Relaxed structures: P6/mmm YSi2(10-10) on F-43m SiC(110)

5 cells of YSi2(10-10) on 6 of SiC(110), with [1-21-6] along [001]; the film is strained by +2.1% and −2.7% in the plane and +0.3% along its normal. The learned potential PET-MAD placed the film on the substrate, for up to three pairs of terminations. DFT then relaxed up to 6 Å on each side of the interface, with the rest of the substrate held and the rest of the film rigid, and the same atoms of each slab alone.

The strained slab of P6/mmm YSi2(10-10) alone (40 Si and 20 Y atoms), relaxed in r2SCAN+rVV10:
60
Lattice="0 8.7007 0 -9.2285 0 0 0 0 25.92" pbc="T T F"
Si -3.163 0.382 6.612
Si -6.855 2.122 6.612
Si -1.318 3.862 6.612
Si -5.009 5.602 6.612
Si -8.7 7.343 6.612
Y -0.394 1.252 7.719
Y -4.085 2.992 7.719
Y -7.777 4.732 7.719
Y -2.24 6.472 7.719
Y -5.931 8.213 7.719
Si -3.161 0.383 8.875
Si -6.853 2.123 8.875
Si -1.316 3.864 8.875
Si -5.007 5.604 8.875
Si -8.698 7.344 8.875
Si -5.009 1.25 10.068
Si -8.7 2.99 10.067
Si -3.163 4.73 10.067
Si -6.855 6.471 10.068
Si -1.318 8.211 10.068
Y -7.777 0.381 11.271
Y -2.24 2.121 11.271
Y -5.931 3.862 11.271
Y -0.395 5.602 11.271
Y -4.086 7.342 11.271
Si -5.007 1.252 12.374
Si -8.698 2.992 12.374
Si -3.161 4.732 12.374
Si -6.853 6.472 12.374
Si -1.315 8.212 12.374
Si -3.164 0.38 13.547
Si -6.855 2.12 13.547
Si -1.318 3.86 13.547
Si -5.009 5.6 13.547
Si -8.701 7.34 13.547
Y -0.396 1.251 14.665
Y -4.087 2.991 14.665
Y -7.779 4.731 14.665
Y -2.242 6.471 14.665
Y -5.933 8.211 14.665
Si -3.164 0.381 15.869
Si -6.855 2.121 15.869
Si -1.318 3.861 15.869
Si -5.009 5.601 15.869
Si -8.701 7.341 15.869
Si -5.003 1.259 17.065
Si -8.695 2.999 17.065
Si -3.158 4.739 17.065
Si -6.849 6.479 17.065
Si -1.312 8.22 17.065
Y -7.782 0.386 18.263
Y -2.245 2.127 18.263
Y -5.936 3.867 18.263
Y -0.399 5.607 18.263
Y -4.091 7.347 18.263
Si -5.021 1.255 19.346
Si -8.712 2.995 19.346
Si -3.175 4.735 19.346
Si -6.867 6.475 19.346
Si -1.329 8.216 19.346
